Relaxed crystal structures

Co23Ni3 (P-43m), relaxed in r2SCAN:
{"group": "P-43m", "cell": {"a": 8.284}, "sites": [["Co", "4e", 0.1126, 0.1126, 0.1126], ["Co", "4e", 0.3183, 0.3183, 0.3183], ["Co", "4e", 0.6063, 0.6063, 0.6063], ["Co", "4e", 0.8239, 0.8239, 0.8239], ["Co", "6f", 0.3505, 0, 0], ["Co", "12i", 0.1798, 0.1798, 0.5187], ["Co", "12i", 0.3194, 0.3194, 0.0176], ["Ni", "6g", 0.1489, 0.5, 0.5]]}
